Relaxed surfaces of YZrPd6 (P4/mmm)

Miller indices refer to the conventional cell with roughly a = 4.0 Å, c = 8.1 Å. A slab's termination, or an adsorbate's site, needn't be the most stable one. Unless it was free, the lattice is the bulk crystal's, which may come from another functional.

A (001) slab (12 Pd, 2 Y and 2 Zr atoms), relaxed in r2SCAN with the first 8 atoms held:
16
Lattice="4.0413 0 0 0 4.0413 0 0 0 29.3993" pbc="T T F"
Zr 0 0 11.701
Pd 2.021 2.021 11.701
Pd 2.021 0 13.648
Pd 0 2.021 13.648
Y 0 0 15.751
Pd 2.021 2.021 15.751
Pd 2.021 0 17.854
Pd 0 2.021 17.854
Y 0 0 7.604
Pd 2.021 2.021 7.812
Pd 2.021 0 9.74
Pd 0 2.021 9.74
Zr 0 0 19.83
Pd 2.021 2.021 19.812
Pd 2.021 0 21.685
Pd 0 2.021 21.685

A (112) slab (30 Pd, 5 Y and 5 Zr atoms), relaxed in r2SCAN:
40
Lattice="5.7152 0 0 0 9.9142 0 0 0 24.7294" pbc="T T F"
Y 0 6.626 7.616
Pd 0 1.637 7.737
Pd 1.442 4.063 7.709
Pd 4.273 4.063 7.709
Pd 2.858 6.659 7.741
Pd 1.439 9.175 7.763
Pd 4.277 9.175 7.763
Zr 2.858 1.668 7.867
Zr 0 0.009 9.973
Pd 1.428 2.433 10.015
Pd 4.288 2.433 10.015
Pd 0 5.002 10
Y 2.858 4.984 9.999
Pd 2.858 0.015 10.057
Pd 1.414 7.513 10.06
Pd 4.301 7.513 10.06
Pd 1.423 0.78 12.333
Pd 4.292 0.78 12.333
Y 0 3.325 12.365
Pd 2.858 3.325 12.365
Pd 1.423 5.87 12.396
Pd 4.292 5.87 12.396
Pd 0 8.282 12.365
Zr 2.858 8.282 12.365
Pd 0 1.648 14.729
Y 2.858 1.666 14.73
Pd 1.428 4.217 14.714
Pd 4.288 4.217 14.714
Pd 2.858 6.635 14.673
Pd 1.414 9.051 14.669
Pd 4.301 9.051 14.669
Zr 0 6.641 14.757
Zr 2.858 4.982 16.862
Pd 1.442 2.586 17.021
Pd 4.273 2.586 17.021
Pd 0 5.013 16.993
Pd 1.439 7.389 16.966
Pd 4.277 7.389 16.966
Pd 2.858 9.905 16.988
Y 0 0.024 17.113

A (113) slab (72 Pd, 12 Y and 12 Zr atoms), relaxed in r2SCAN:
96
Lattice="5.7152 0 0 0 23.5899 0 0 0 27.0761" pbc="T T F"
Y 2.858 21.554 7.716
Pd 0 21.761 7.831
Pd 1.447 0.475 8.223
Pd 4.268 0.475 8.223
Pd 1.44 12.268 8.307
Pd 4.276 12.268 8.307
Pd 2.858 2.785 8.689
Pd 0 14.57 8.687
Zr 0 2.794 8.815
Zr 2.858 14.512 8.833
Pd 1.417 5.15 9.117
Pd 4.299 5.15 9.117
Pd 1.457 16.918 9.11
Pd 4.258 16.918 9.11
Y 2.858 7.678 9.525
Y 0 19.403 9.458
Pd 2.858 19.457 9.557
Pd 0 7.665 9.653
Pd 1.425 10.11 10.16
Pd 4.291 10.11 10.16
Pd 1.44 21.891 10.17
Pd 4.275 21.891 10.17
Zr 2.858 0.713 10.545
Pd 0 0.694 10.626
Zr 0 12.515 10.605
Pd 2.858 12.463 10.649
Pd 1.428 3.08 11.068
Pd 4.287 3.08 11.068
Pd 1.427 14.879 11.079
Pd 4.289 14.879 11.079
Y 0 5.588 11.537
Pd 2.858 5.602 11.542
Pd 0 17.388 11.553
Y 2.858 17.377 11.55
Pd 1.442 8.054 12.093
Pd 4.274 8.054 12.093
Pd 1.409 19.843 12.089
Pd 4.306 19.843 12.089
Zr 2.858 10.393 12.532
Pd 0 10.415 12.572
Zr 0 22.215 12.604
Pd 2.858 22.213 12.559
Pd 1.435 0.994 13.009
Pd 4.281 0.994 13.009
Pd 1.426 12.788 13.024
Pd 4.289 12.788 13.024
Pd 0 3.485 13.532
Y 2.858 3.49 13.529
Y 0 15.279 13.547
Pd 2.858 15.284 13.544
Pd 1.431 5.981 14.052
Pd 4.284 5.981 14.052
Pd 1.423 17.775 14.067
Pd 4.292 17.775 14.067
Zr 0 8.376 14.544
Pd 2.858 8.354 14.504
Pd 0 20.146 14.517
Zr 2.858 20.144 14.472
Pd 1.416 10.715 14.983
Pd 4.299 10.715 14.983
Pd 1.449 22.516 14.987
Pd 4.266 22.516 14.987
Y 0 1.392 15.526
Pd 2.858 1.381 15.523
Pd 0 13.167 15.534
Y 2.858 13.181 15.539
Pd 1.431 3.89 15.997
Pd 4.284 3.89 15.997
Pd 1.43 15.689 16.008
Pd 4.286 15.689 16.008
Pd 0 6.306 16.427
Zr 2.858 6.254 16.471
Zr 0 18.056 16.531
Pd 2.858 18.076 16.451
Pd 1.433 8.659 16.916
Pd 4.282 8.659 16.916
Pd 1.417 20.468 16.906
Pd 4.298 20.468 16.906
Pd 2.858 11.104 17.423
Pd 0 22.902 17.519
Y 0 11.091 17.551
Y 2.858 22.956 17.618
Pd 1.401 1.851 17.966
Pd 4.315 1.851 17.966
Pd 1.441 13.619 17.959
Pd 4.274 13.619 17.959
Zr 0 4.257 18.244
Zr 2.858 15.975 18.261
Pd 2.858 4.199 18.389
Pd 0 15.984 18.387
Pd 1.418 6.501 18.769
Pd 4.297 6.501 18.769
Pd 1.41 18.294 18.853
Pd 4.305 18.294 18.853
Pd 2.858 20.598 19.245
Y 0 20.805 19.36

A (111) slab (48 Pd, 8 Y and 8 Zr atoms), relaxed in r2SCAN:
64
Lattice="5.7152 0 0 0 17.1806 0 0 0 26.0794" pbc="T T F"
Y 0 17.094 7.715
Pd 2.858 17.12 7.806
Pd 1.429 5.976 8.375
Pd 4.286 5.976 8.375
Pd 1.438 14.722 8.398
Pd 4.277 14.722 8.398
Pd 2.858 3.707 9.033
Zr 0 3.819 9.148
Pd 0 12.424 9.067
Zr 2.858 12.479 9.194
Pd 1.401 1.481 9.637
Pd 4.314 1.481 9.637
Pd 1.457 10.154 9.691
Pd 4.259 10.154 9.691
Y 0 7.678 10.194
Pd 2.858 7.681 10.235
Pd 0 16.246 10.385
Y 2.858 16.209 10.396
Pd 1.43 5.191 10.983
Pd 4.286 5.191 10.983
Pd 1.425 13.787 11.073
Pd 4.29 13.787 11.073
Zr 2.858 2.855 11.643
Zr 0 11.438 11.632
Pd 0 2.844 11.682
Pd 2.858 11.471 11.744
Pd 1.429 9.135 12.338
Pd 4.287 9.135 12.338
Pd 1.425 0.558 12.428
Pd 4.29 0.558 12.428
Pd 0 6.7 12.954
Y 2.858 6.709 12.952
Y 0 15.26 13.128
Pd 2.858 15.268 13.126
Pd 1.432 4.23 13.652
Pd 4.283 4.23 13.652
Pd 1.429 12.833 13.741
Pd 4.286 12.833 13.741
Pd 0 10.497 14.335
Zr 0 1.933 14.436
Pd 2.858 1.944 14.398
Zr 2.858 10.531 14.448
Pd 1.432 8.182 15.006
Pd 4.283 8.182 15.006
Pd 1.428 16.778 15.096
Pd 4.287 16.778 15.096
Pd 2.858 5.723 15.694
Y 0 5.759 15.683
Pd 0 14.288 15.845
Y 2.858 14.29 15.886
Pd 1.457 3.307 16.442
Pd 4.258 3.307 16.442
Pd 1.401 11.814 16.389
Pd 4.314 11.814 16.389
Zr 2.858 0.969 16.931
Zr 0 9.49 16.885
Pd 0 1.081 17.047
Pd 2.858 9.544 17.012
Pd 1.419 7.246 17.681
Pd 4.296 7.246 17.681
Pd 1.428 15.992 17.704
Pd 4.287 15.992 17.704
Pd 0 4.849 18.273
Y 2.858 4.875 18.365
